Relaxed surfaces of NbNi (Pmma)

Miller indices refer to the conventional cell with roughly a = 4.3 Å, b = 2.8 Å, c = 4.7 Å. A slab's termination, or an adsorbate's site, needn't be the most stable one. Unless it was free, the lattice is the bulk crystal's, which may come from another functional.

A (111) slab (12 Nb and 12 Ni atoms, net moment 2.8 μB), relaxed in r2SCAN+rVV10 with the first 8 atoms held:
24
Lattice="5.1382 0 0 1.4034 5.2696 0 0 0 25.4241" pbc="T T F"
Ni 2.801 2.114 11.514
Nb 3.503 4.868 11.571
Ni 4.669 0.171 11.848
Nb 5.37 2.688 11.791
Ni 1.398 1.119 13.576
Nb 2.099 3.873 13.633
Nb 3.967 1.693 13.853
Ni 4.669 4.446 13.91
Nb 4.95 1.56 7.537
Ni 5.777 4.097 7.541
Nb 3.261 4.56 7.543
Ni 2.321 2.129 7.787
Ni 4.227 3.056 9.413
Nb 3.374 0.541 9.486
Nb 1.708 3.728 9.703
Ni 0.845 1.183 9.76
Ni 0.083 0.108 15.664
Nb 5.762 2.833 15.721
Nb 2.692 0.75 15.938
Ni 3.243 3.504 16.011
Ni 5.149 4.431 17.637
Nb 4.209 2 17.881
Ni 1.693 2.463 17.883
Nb 2.519 5.001 17.887

A (211) slab (14 Nb and 14 Ni atoms, net moment 2.7 μB), relaxed in r2SCAN+rVV10:
28
Lattice="5.4532 0 0 -2.6446 6.4063 0 0 0 25.4271" pbc="T T F"
Ni 4.144 0.036 7.646
Nb 1.396 0.018 7.674
Nb 2.605 4.097 8.315
Ni 0 4.509 8.505
Ni 2.636 1.709 8.988
Nb -0.12 2 8.959
Nb 1.42 5.974 10.003
Ni -1.337 6.201 10.032
Ni 1.366 3.472 10.51
Nb -1.324 3.697 10.62
Nb 2.725 1.343 11.517
Ni 0.024 1.492 11.56
Ni 0.089 5.279 12.216
Nb 2.903 5.415 12.378
Nb 1.392 3.112 13.049
Ni -1.247 3.248 13.211
Ni 1.463 0.629 13.867
Nb 4.215 0.777 13.91
Nb 0.166 4.829 14.807
Ni 2.929 5.054 14.917
Ni 0.179 2.326 15.395
Nb 2.875 2.553 15.424
Ni 4.304 0.411 16.439
Nb 1.606 0.12 16.468
Ni -1.158 4.017 16.922
Nb 1.69 4.429 17.112
Nb 0.09 2.103 17.753
Ni 2.795 2.085 17.782

A (011) slab (10 Nb and 10 Ni atoms, net moment 2.9 μB), relaxed in r2SCAN+rVV10:
20
Lattice="4.3807 0 0 0 5.4532 0 0 0 25.0486" pbc="T T F"
Ni 1.095 2.868 7.644
Nb 1.095 0.046 7.693
Ni 3.286 4.383 8.203
Nb 3.286 1.858 8.304
Ni 1.095 1.414 9.885
Nb 1.095 4.005 9.884
Nb 3.286 0.263 10.481
Ni 3.286 2.828 10.631
Ni 1.095 0.037 12.16
Nb 1.095 2.577 12.247
Nb 3.286 4.362 12.801
Ni 3.286 1.449 12.889
Ni 1.095 4.111 14.418
Nb 1.095 1.223 14.567
Ni 3.286 0.072 15.163
Nb 3.286 2.935 15.165
Nb 1.095 5.081 16.744
Ni 1.095 2.557 16.845
Nb 3.286 1.44 17.356
Ni 3.286 4.072 17.405

A (110) slab (10 Nb and 10 Ni atoms, net moment 2.7 μB), relaxed in r2SCAN+rVV10 with the first 8 atoms held:
20
Lattice="4.7463 0 0 0 5.1382 0 0 0 25.0824" pbc="T T F"
Nb 0.934 1.635 10.824
Ni 1.571 4.205 10.824
Ni 3.175 2.337 11.969
Nb 3.812 4.906 11.969
Ni 1.571 0.47 13.114
Nb 0.934 3.039 13.114
Nb 3.812 1.171 14.258
Ni 3.175 3.74 14.258
Ni 3.346 4.572 7.548
Nb 3.941 1.995 7.601
Nb 1.116 0.079 8.441
Ni 1.623 2.689 8.546
Ni 3.181 0.97 9.7
Nb 3.864 3.549 9.698
Ni 1.565 1.837 15.383
Nb 0.882 4.396 15.384
Ni 3.123 0.117 16.536
Nb 3.63 2.728 16.642
Nb 0.805 0.811 17.481
Ni 1.401 3.373 17.534
